Relaxed structures from a DFT study of interstitial O in amorphous In-Ga-Zn oxide (In:Ga:Zn = 1:2:1)

They can include metastable forms and reference structures, such as a clean host or a free molecule. Learned potentials proposed many of the starting structures, and made any amorphous part.

A periodic cell (Ga36In18O100Zn18, charge -1, net moment 1 μB), relaxed in HSE06:
172
Lattice="13.0268 0 0 0 13.0268 0 0 0 13.0268" pbc="T T T"
Ga 1.282 2.603 0.131
O 12.859 3.817 0.131
Ga 3.403 8.189 0.076
Ga 10.391 8.118 0.238
O 8.397 12.898 0.239
O 8.163 5.459 0.392
O 4.921 9.05 0.548
O 7.085 2.644 0.687
O 10.211 9.944 0.659
Ga 8.593 1.557 0.782
O 12.37 8.48 0.794
Ga 11.992 10.353 0.838
Ga 11.339 3.097 0.931
O 0.323 11.684 0.991
Ga 1.559 5.856 1.132
Zn 8.787 11.236 1.123
O 2.305 4.195 1.205
O 1.791 1.333 1.412
Ga 0.128 0.487 1.488
O 4.31 2.325 1.481
O 2.98 7.042 1.554
O 7.385 9.852 1.595
O 9.681 7.279 1.811
O 10.635 4.522 1.937
O 11.793 1.681 1.992
Ga 9.052 5.482 1.966
Zn 5.679 8.932 2.324
Ga 3.664 3.893 2.359
O 5.384 4.516 2.405
O 0.367 6.114 2.449
Ga 8.419 8.533 2.432
In 3.477 0.496 2.472
O 8.516 1.668 2.632
O 6.94 7.443 2.638
In 6.415 2.41 2.679
Zn 12.805 8.103 2.67
O 12.015 10.242 2.84
O 3.012 11.534 2.776
O 5.583 0.394 2.935
O 9.525 11.816 2.914
In 0.959 11.071 3.061
Ga 6.367 5.817 3.226
Ga 2.752 7.821 3.221
O 1.407 9.023 3.165
O 7.961 4.875 3.406
O 0.324 0.092 3.479
In 11.81 5.305 3.469
O 4.257 8.766 3.539
Ga 9.154 0.369 3.752
Zn 12.007 1.623 3.908
O 9.398 9.101 3.888
Ga 10.521 10.607 3.877
O 3.085 3.921 4.166
O 12.331 3.517 4.401
O 12.145 7.255 4.368
O 3.171 0.942 4.452
Ga 6.008 12.624 4.52
O 9.968 5.77 4.579
In 3.525 10.377 4.573
O 6.046 2.707 4.719
O 5.478 6.279 4.721
O 2.33 6.834 4.742
O 10.641 0.611 4.8
O 7.742 0.169 4.909
Zn 1.258 3.788 4.94
Zn 10.301 7.721 4.905
O 5.55 10.902 4.857
Zn 3.734 5.511 5.115
Zn 4.198 2.37 5.181
O 1.64 11.105 5.157
In 1.457 0.21 5.378
Ga 8.615 4.668 5.354
Ga 0.613 7.031 5.511
O 11.046 10.861 5.639
O 8.629 2.876 5.707
Ga 7.149 1.704 5.886
O 1.075 2.2 6.012
O 0.484 5.263 6.125
O 5.595 0.425 6.168
Zn 11.825 3.885 6.267
Ga 6.057 6.449 6.45
O 3.746 9.214 6.424
Ga 11.163 12.86 6.42
O 10.223 5.076 6.598
O 0.424 8.446 6.588
In 6.053 9.944 6.646
O 7.493 5.362 6.711
O 9.81 8.113 6.718
In 0.259 10.468 6.713
O 12.961 12.546 6.771
O 4.383 5.755 7.005
O 11.218 1.642 7.184
O 3.97 2.416 7.153
Zn 3.258 7.398 7.23
O 7.883 10.785 7.157
O 6.311 8.021 7.33
O 2.624 0.193 7.372
Zn 9.426 2.317 7.409
In 9.959 10.056 7.434
Ga 4.41 0.562 7.514
Ga 2.089 2.202 7.532
O 7.744 1.173 7.665
Ga 10.146 6.689 7.742
O 10.058 12.215 7.785
Ga 8.237 12.419 7.964
O 12.372 3.8 8.142
Ga 0.71 5.161 8.147
O 2.162 3.908 8.22
O 1.681 6.747 8.153
Ga 3.419 9.902 8.158
O 4.966 10.914 8.177
Zn 4.286 4.178 8.259
O 11.966 9.898 8.325
O 1.778 10.622 8.323
O 11.84 6.428 8.431
Ga 12.297 1.998 8.624
Zn 12.953 8.093 8.557
O 9.312 3.545 8.849
O 6.047 3.42 8.918
In 7.56 4.841 8.949
O 1.02 1.574 8.975
Zn 10.947 4.723 9.117
O 3.771 8.298 9.054
In 1.509 12.53 9.094
O 9.094 6.311 9.22
O 4.864 0.438 9.275
Zn 5.728 7.942 9.28
O 9.7 9.755 9.607
Zn 6.076 11.082 9.741
O 7.595 12.298 9.692
In 6.541 1.604 9.77
O 3.627 5.065 9.98
O 6.262 6.238 10.021
O 11.399 1.865 10.211
O 0.79 5.109 10.164
In 2.331 6.898 10.17
In 11.463 10.735 10.212
O 12.807 12.326 10.154
Zn 2.168 3.735 10.252
O 0.638 8.09 10.404
O 6.628 9.251 10.423
Ga 8.456 9.326 10.817
In 9.62 2.817 10.864
O 8.156 1.387 11.01
O 10.771 4.576 11.031
O 2.487 12.365 11.002
Ga 4.22 12.943 11.035
O 8 4.303 11.106
Ga 4.911 5.667 11.104
Ga 11.942 0.478 11.285
O 10.456 12.36 11.302
In 9.232 6.086 11.414
Ga 8.592 12.571 11.392
O 5.222 11.501 11.47
O 5.087 1.415 11.652
In 12.531 5.42 11.744
O 3.823 7.059 11.715
O 2.596 2.789 11.881
O 12.583 10.199 11.941
O 8.126 10.783 11.947
O 11.105 6.889 12.118
O 8.798 8.027 12.061
Ga 0.43 8.433 12.207
Zn 1.402 11.175 12.152
O 5.284 4.335 12.355
In 6.272 10.091 12.539
Ga 4.321 2.721 12.637
O 1.05 6.582 12.571
O 12.969 1.115 12.655
Ga 7.108 4.159 12.717
O 2.03 9.329 12.679
O 9.947 2.474 12.96

A periodic cell (Ga36In18O100Zn18, charge -2), relaxed in r2SCAN:
172
Lattice="13.0268 0 0 0 13.0268 0 0 0 13.0268" pbc="T T T"
Ga 1.301 2.615 0.14
O 12.852 3.795 0.093
Ga 3.406 8.181 0.086
Ga 10.4 8.148 0.202
O 8.336 12.874 0.265
O 8.211 5.468 0.49
O 4.937 9.02 0.577
O 10.222 9.987 0.616
O 7.077 2.652 0.729
Ga 8.566 1.537 0.803
O 12.385 8.494 0.792
Ga 12.005 10.367 0.828
Ga 11.336 3.072 0.91
O 0.351 11.676 0.994
Ga 1.539 5.868 1.138
Zn 8.793 11.236 1.145
O 2.24 4.185 1.212
O 1.801 1.34 1.428
Ga 0.144 0.488 1.499
O 4.286 2.338 1.462
O 2.98 7.029 1.561
O 7.39 9.837 1.594
O 9.719 7.325 1.749
O 10.647 4.508 1.859
O 11.815 1.685 2.01
Ga 9.065 5.49 2.149
Zn 5.719 8.896 2.347
Ga 3.609 3.866 2.356
O 5.279 4.575 2.388
Ga 8.457 8.525 2.409
In 3.55 0.522 2.462
O 0.354 6.138 2.459
O 8.598 1.69 2.652
O 6.999 7.409 2.696
Zn 12.772 8.111 2.691
O 3.048 11.544 2.748
In 6.572 2.624 2.804
O 12.021 10.222 2.839
O 9.541 11.82 2.926
O 5.65 0.514 2.975
In 0.981 11.063 3.049
Ga 6.341 5.792 3.237
Ga 2.762 7.805 3.237
O 1.406 9.002 3.181
O 7.759 4.581 3.321
In 11.76 5.301 3.432
O 0.317 0.079 3.486
O 4.275 8.755 3.536
Ga 9.185 0.378 3.778
Zn 12.013 1.635 3.927
O 9.385 9.119 3.892
Ga 10.534 10.598 3.888
O 9.716 5.845 4.075
O 3.048 3.893 4.178
O 12.3 3.53 4.417
O 12.096 7.223 4.393
O 3.199 0.911 4.464
In 3.553 10.398 4.548
Ga 6.04 12.668 4.527
O 5.446 6.295 4.722
O 10.677 0.597 4.829
O 6.024 2.76 4.836
O 2.337 6.817 4.759
Zn 10.2 7.627 4.838
O 5.585 10.924 4.819
O 7.778 0.202 4.948
Zn 1.227 3.79 4.95
Zn 3.73 5.466 5.125
O 1.649 11.098 5.147
Zn 4.184 2.361 5.195
In 1.458 0.205 5.376
Ga 8.744 4.719 5.368
Ga 0.595 7.014 5.497
O 11.084 10.847 5.646
O 8.668 2.894 5.698
Ga 7.167 1.741 5.934
O 1.065 2.193 6.012
O 0.48 5.257 6.136
O 5.629 0.405 6.208
Zn 11.794 3.988 6.278
Ga 6.063 6.436 6.445
O 3.766 9.215 6.403
Ga 11.178 12.858 6.463
O 10.221 5.103 6.553
O 0.46 8.433 6.579
In 6.045 9.942 6.625
O 7.514 5.37 6.696
O 9.804 8.073 6.671
In 0.239 10.451 6.681
O 12.981 12.539 6.813
O 4.383 5.745 7.011
O 7.882 10.781 7.142
O 11.22 1.605 7.234
O 3.963 2.402 7.171
Zn 3.241 7.396 7.188
O 6.322 8.016 7.327
O 2.616 0.173 7.357
Zn 9.464 2.357 7.398
In 9.95 10.013 7.411
Ga 4.404 0.532 7.516
Ga 2.084 2.215 7.536
O 7.772 1.19 7.694
Ga 10.18 6.633 7.682
O 10.064 12.175 7.806
Ga 8.241 12.417 7.958
Ga 3.411 9.9 8.143
O 12.344 3.806 8.161
O 2.15 3.929 8.21
Ga 0.674 5.184 8.166
O 1.696 6.749 8.152
O 4.948 10.941 8.156
Zn 4.285 4.169 8.26
O 11.962 9.869 8.315
O 1.759 10.592 8.316
O 11.888 6.417 8.414
Zn 12.97 8.097 8.554
Ga 12.303 2.01 8.656
O 6.045 3.427 8.91
O 9.286 3.509 8.888
In 7.574 4.851 8.941
O 1.037 1.591 8.997
O 3.779 8.297 9.035
Zn 10.9 4.726 9.132
In 1.479 12.519 9.063
O 9.151 6.285 9.215
O 4.841 0.437 9.283
Zn 5.721 7.937 9.261
O 9.681 9.74 9.585
Zn 6.05 11.087 9.729
O 7.572 12.301 9.684
In 6.547 1.597 9.758
O 3.646 5.053 9.985
O 6.284 6.253 10.02
O 12.76 12.351 10.11
O 11.408 1.889 10.248
Zn 2.172 3.72 10.242
O 0.805 5.111 10.171
In 2.352 6.894 10.17
In 11.442 10.736 10.196
O 0.665 8.113 10.392
O 6.604 9.255 10.399
Ga 8.434 9.316 10.793
In 9.601 2.809 10.895
O 2.464 12.363 10.992
Ga 4.201 12.945 11.038
O 8.13 1.376 11.05
O 7.989 4.319 11.15
O 10.755 4.581 11.065
Ga 4.939 5.658 11.106
Ga 11.925 0.477 11.302
O 10.436 12.357 11.32
Ga 8.567 12.566 11.409
In 9.227 6.092 11.452
O 5.197 11.485 11.465
O 5.1 1.4 11.66
In 12.526 5.431 11.74
O 3.851 7.062 11.717
O 2.613 2.791 11.874
O 12.601 10.221 11.925
O 8.121 10.775 11.931
O 11.141 6.986 12.015
O 8.761 8.038 12.067
Zn 1.411 11.177 12.148
Ga 0.427 8.438 12.196
O 5.308 4.344 12.373
In 6.27 10.081 12.546
Ga 4.348 2.724 12.638
O 1.061 6.59 12.563
O 12.984 1.085 12.661
O 2.039 9.332 12.687
Ga 7.136 4.196 12.794
O 9.96 2.38 12.955

A periodic cell (Ga36In18O100Zn18, charge -2), relaxed in HSE06:
172
Lattice="13.0268 0 0 0 13.0268 0 0 0 13.0268" pbc="T T T"
O 12.837 3.785 0.079
Ga 3.394 8.177 0.088
Ga 1.296 2.623 0.158
Ga 10.398 8.126 0.216
O 8.369 12.871 0.241
O 8.244 5.468 0.371
O 4.927 9.026 0.547
O 10.218 9.96 0.643
O 7.069 2.646 0.69
Ga 8.558 1.532 0.783
O 12.373 8.485 0.806
Ga 11.998 10.35 0.843
Ga 11.33 3.071 0.908
O 0.328 11.672 1.008
Zn 8.788 11.228 1.138
O 2.186 4.187 1.249
Ga 1.498 5.875 1.165
O 1.796 1.331 1.425
Ga 0.139 0.486 1.499
O 4.263 2.345 1.458
O 2.938 7.047 1.566
O 7.384 9.833 1.582
O 9.687 7.292 1.759
O 10.641 4.507 1.866
O 11.822 1.695 2.007
Ga 9.044 5.462 2.055
Zn 5.691 8.899 2.322
Ga 3.572 3.86 2.363
O 5.208 4.606 2.382
Ga 8.433 8.513 2.407
In 3.535 0.522 2.466
O 0.303 6.132 2.476
O 8.574 1.666 2.628
O 6.961 7.419 2.658
Zn 12.752 8.107 2.714
In 6.572 2.645 2.762
O 3.028 11.555 2.76
O 12.011 10.224 2.853
O 9.517 11.801 2.937
O 5.626 0.518 2.961
O 7.725 4.578 3.072
In 0.968 11.071 3.06
Ga 6.338 5.787 3.183
Ga 2.737 7.827 3.237
O 1.379 9.014 3.193
O 0.318 0.084 3.492
In 11.707 5.301 3.454
O 4.251 8.775 3.526
Ga 9.17 0.367 3.763
Zn 12.001 1.646 3.924
O 9.377 9.09 3.885
Ga 10.514 10.578 3.889
O 3.045 3.9 4.19
O 9.653 5.792 4.165
O 12.29 3.549 4.43
O 12.066 7.197 4.421
O 3.186 0.926 4.456
Ga 6.022 12.693 4.518
In 3.552 10.41 4.552
O 5.509 6.26 4.717
O 2.325 6.818 4.745
O 10.656 0.608 4.816
O 6.042 2.765 4.79
O 5.566 10.953 4.841
O 7.761 0.221 4.931
Zn 10.161 7.603 4.87
Zn 1.228 3.795 4.956
Zn 3.755 5.495 5.088
O 1.658 11.106 5.148
Zn 4.198 2.365 5.184
In 1.464 0.21 5.375
Ga 8.828 4.75 5.548
Ga 0.587 7.01 5.506
O 11.062 10.847 5.64
O 8.664 2.93 5.737
Ga 7.17 1.759 5.912
O 1.069 2.193 6.014
O 5.609 0.453 6.184
O 0.496 5.261 6.162
Zn 11.837 3.99 6.304
Ga 6.078 6.44 6.443
O 3.767 9.226 6.4
Ga 11.179 12.852 6.435
O 0.46 8.44 6.573
In 6.056 9.956 6.62
O 10.284 5.127 6.675
O 9.817 8.088 6.709
In 0.264 10.455 6.691
O 7.526 5.392 6.765
O 12.977 12.528 6.775
O 4.395 5.757 6.99
O 7.891 10.782 7.127
O 11.229 1.603 7.225
O 3.954 2.422 7.162
Zn 3.26 7.398 7.199
O 6.316 8.03 7.304
O 2.629 0.186 7.369
Zn 9.456 2.3 7.424
In 9.967 10.035 7.414
Ga 4.41 0.573 7.516
Ga 2.078 2.214 7.539
O 7.76 1.173 7.672
Ga 10.217 6.695 7.764
O 10.063 12.187 7.782
Ga 8.243 12.412 7.95
Ga 3.431 9.903 8.138
O 12.37 3.799 8.186
O 2.151 3.913 8.242
Ga 0.692 5.186 8.195
O 1.707 6.753 8.159
O 4.976 10.916 8.165
Zn 4.285 4.185 8.251
O 11.978 9.885 8.317
O 1.786 10.61 8.307
O 11.91 6.436 8.473
Zn 12.998 8.108 8.563
Ga 12.302 1.999 8.652
O 6.049 3.427 8.906
O 9.277 3.487 8.885
O 1.025 1.561 8.978
In 7.579 4.844 8.968
O 3.791 8.302 9.034
Zn 10.885 4.699 9.103
In 1.503 12.517 9.077
O 9.157 6.282 9.245
O 4.879 0.433 9.271
Zn 5.743 7.942 9.252
O 9.705 9.738 9.587
Zn 6.079 11.081 9.735
O 7.61 12.273 9.677
In 6.547 1.621 9.767
O 3.655 5.074 9.976
O 6.282 6.252 10.021
O 12.805 12.316 10.149
O 11.403 1.855 10.236
O 0.826 5.134 10.189
In 2.362 6.911 10.166
In 11.463 10.724 10.204
Zn 2.193 3.75 10.268
O 0.692 8.127 10.408
O 6.628 9.247 10.409
Ga 8.458 9.317 10.799
In 9.613 2.797 10.886
O 8.143 1.362 11.017
O 10.766 4.566 11.042
O 2.493 12.352 10.986
Ga 4.224 12.941 11.027
O 7.994 4.285 11.109
Ga 4.937 5.67 11.106
Ga 11.94 0.46 11.299
O 10.452 12.342 11.299
In 9.248 6.075 11.448
Ga 8.586 12.553 11.39
O 5.225 11.495 11.468
O 5.085 1.418 11.638
In 12.525 5.417 11.733
O 3.835 7.056 11.723
O 2.611 2.815 11.9
O 12.587 10.199 11.939
O 8.123 10.768 11.932
O 8.8 8.031 12.049
O 11.143 6.944 12.055
Zn 1.404 11.165 12.141
Ga 0.425 8.425 12.213
O 5.313 4.345 12.355
In 6.275 10.073 12.532
Ga 4.349 2.729 12.643
O 1.032 6.583 12.586
O 12.975 1.08 12.666
Ga 7.143 4.181 12.745
O 2.03 9.328 12.696
O 9.947 2.399 12.954
